Relaxed structures: Fm-3m NaCl(100) on P-43m Cu3VSe4(100)

4 cells of NaCl(100) on 2 of Cu3VSe4(100), with [01-1] along [011]; the film is strained by −0.1% and −0.1% in the plane and +0.3% along its normal. The learned potential PET-MAD placed the film on the substrate, for up to three pairs of terminations. DFT then relaxed up to 6 Å on each side of the interface, with the rest of the substrate held and the rest of the film rigid, and the same atoms of each slab alone.

The interface (28 Cl, 24 Cu, 28 Na, 32 Se and 8 V atoms), relaxed in r2SCAN+rVV10:
120
Lattice="5.5464 5.5464 0 -5.5464 5.5464 0 0 0 53.76" pbc="T T F"
Cu 2.764 2.769 6.758
Se 1.457 7.002 7.848
Se 1.376 1.379 7.906
Se -1.466 4.08 7.851
Se -1.387 9.703 7.906
Cu -0.022 2.81 9.242
Cu -2.738 5.523 9.239
Cu 2.727 5.563 9.241
Cu 0.015 8.27 9.24
V 2.77 8.315 9.214
V 2.768 2.768 9.301
Se 1.412 4.126 10.617
Se -1.422 6.956 10.616
Se 4.125 6.958 10.596
Se 1.412 9.669 10.595
Cu -2.773 2.773 12.023
Cu 2.773 2.773 12.023
Se 1.415 1.415 13.438
Se -1.415 4.131 13.438
Se 4.131 4.131 13.438
Se 1.415 6.962 13.438
V -2.773 2.773 14.796
Cu 0 2.773 14.796
V 2.773 2.773 14.796
Cu -2.773 5.546 14.796
Cu 2.773 5.546 14.796
Cu 0 8.32 14.796
Se -1.415 1.415 16.154
Se -4.131 4.131 16.154
Se 1.415 4.131 16.154
Se -1.415 6.962 16.154
Cu -2.773 2.773 17.57
Cu 2.773 2.773 17.57
Se 1.415 1.415 18.985
Se -1.415 4.131 18.985
Se 4.131 4.131 18.985
Se 1.415 6.962 18.985
V -2.773 2.773 20.343
Cu 0 2.773 20.343
V 2.773 2.773 20.343
Cu -2.773 5.546 20.343
Cu 2.773 5.546 20.343
Cu 0 8.32 20.343
Se -1.415 1.415 21.7
Se -4.131 4.131 21.7
Se 1.415 4.131 21.7
Se -1.415 6.962 21.7
Cu -2.771 2.775 23.102
Cu 2.773 2.774 23.114
Se 1.412 1.415 24.523
Se -1.415 4.132 24.508
Se 4.134 4.136 24.518
Se 1.419 6.966 24.511
V -2.773 2.778 25.854
Cu 0.013 2.802 25.873
V 2.774 2.776 25.89
Cu 2.751 5.537 25.871
Cu -2.746 5.562 25.87
Cu -0.012 8.299 25.868
Se -1.402 1.406 27.211
Se 1.447 4.105 27.233
Se -4.147 4.152 27.206
Se -1.443 6.995 27.232
Cu 2.756 8.314 28.505
Cl -1.49 4.077 30.153
Na 1.412 4.176 30.172
Na -1.395 6.98 30.171
Cl 1.499 7.066 30.167
Cl 1.423 1.446 30.336
Cl 4.146 4.167 30.331
Na -1.229 1.277 30.392
Na -4.289 4.34 30.386
Na -1.393 4.18 33.017
Cl 1.366 4.226 33.021
Na 4.143 4.169 33.049
Cl -1.348 6.938 33.021
Na 1.411 6.985 33.026
Cl -1.371 1.416 33.102
Na 1.422 1.449 33.053
Cl -4.157 4.201 33.1
Na -1.377 1.426 35.836
Cl 1.396 1.426 35.836
Na -4.15 4.199 35.836
Cl -1.377 4.199 35.836
Na 1.396 4.199 35.836
Cl 4.17 4.199 35.836
Na -1.377 6.972 35.836
Cl 1.396 6.972 35.836
Cl -1.377 1.426 38.619
Na 1.396 1.426 38.619
Cl -4.15 4.199 38.619
Na -1.377 4.199 38.619
Cl 1.396 4.199 38.619
Na 4.17 4.199 38.619
Cl -1.377 6.972 38.619
Na 1.396 6.972 38.619
Na -1.377 1.426 41.403
Cl 1.396 1.426 41.403
Na -4.15 4.199 41.403
Cl -1.377 4.199 41.403
Na 1.396 4.199 41.403
Cl 4.17 4.199 41.403
Na -1.377 6.972 41.403
Cl 1.396 6.972 41.403
Cl -1.373 1.427 44.173
Na 1.409 1.433 44.203
Cl -4.146 4.2 44.173
Na -1.364 4.206 44.203
Cl 1.4 4.2 44.173
Na 4.182 4.206 44.203
Cl -1.373 6.973 44.173
Na 1.409 6.979 44.203
Na -1.372 1.428 46.914
Na -4.145 4.201 46.914
Na 1.402 4.201 46.914
Na -1.372 6.974 46.914
Cl 1.401 1.426 47.02
Cl -1.372 4.199 47.02
Cl 4.174 4.199 47.02
Cl 1.401 6.973 47.02

The strained slab of Fm-3m NaCl(100) alone (28 Cl and 28 Na atoms), relaxed in r2SCAN+rVV10:
56
Lattice="5.5464 5.5464 0 -5.5464 5.5464 0 0 0 30.24" pbc="T T F"
Cl 1.401 1.433 6.725
Cl -1.372 4.205 6.726
Cl 4.177 4.203 6.722
Cl 1.402 6.976 6.729
Na -1.373 1.433 6.834
Na -4.144 4.205 6.833
Na 1.402 4.206 6.832
Na -1.372 6.978 6.825
Na 1.402 1.431 9.53
Na -1.367 4.204 9.527
Na 4.173 4.204 9.527
Na 1.397 6.982 9.531
Cl -1.371 1.432 9.566
Cl -4.144 4.203 9.565
Cl 1.399 4.207 9.564
Cl -1.374 6.978 9.566
Na -1.377 1.432 12.335
Cl 1.396 1.432 12.335
Na -4.15 4.205 12.335
Cl -1.377 4.205 12.335
Na 1.396 4.205 12.335
Cl 4.169 4.205 12.335
Na -1.377 6.978 12.335
Cl 1.396 6.978 12.335
Cl -1.377 1.432 15.118
Na 1.396 1.432 15.118
Cl -4.15 4.205 15.118
Na -1.377 4.205 15.118
Cl 1.396 4.205 15.118
Na 4.169 4.205 15.118
Cl -1.377 6.978 15.118
Na 1.396 6.978 15.118
Na -1.377 1.432 17.901
Cl 1.396 1.432 17.901
Na -4.15 4.205 17.901
Cl -1.377 4.205 17.901
Na 1.396 4.205 17.901
Cl 4.169 4.205 17.901
Na -1.377 6.978 17.901
Cl 1.396 6.978 17.901
Cl -1.373 1.433 20.671
Na 1.409 1.439 20.702
Cl -4.146 4.206 20.671
Na -1.365 4.212 20.702
Cl 1.4 4.206 20.671
Na 4.182 4.212 20.702
Cl -1.373 6.979 20.671
Na 1.409 6.985 20.702
Na -1.372 1.434 23.412
Na -4.145 4.207 23.412
Na 1.401 4.207 23.412
Na -1.372 6.981 23.412
Cl 1.401 1.432 23.518
Cl -1.372 4.205 23.518
Cl 4.174 4.206 23.518
Cl 1.401 6.979 23.518
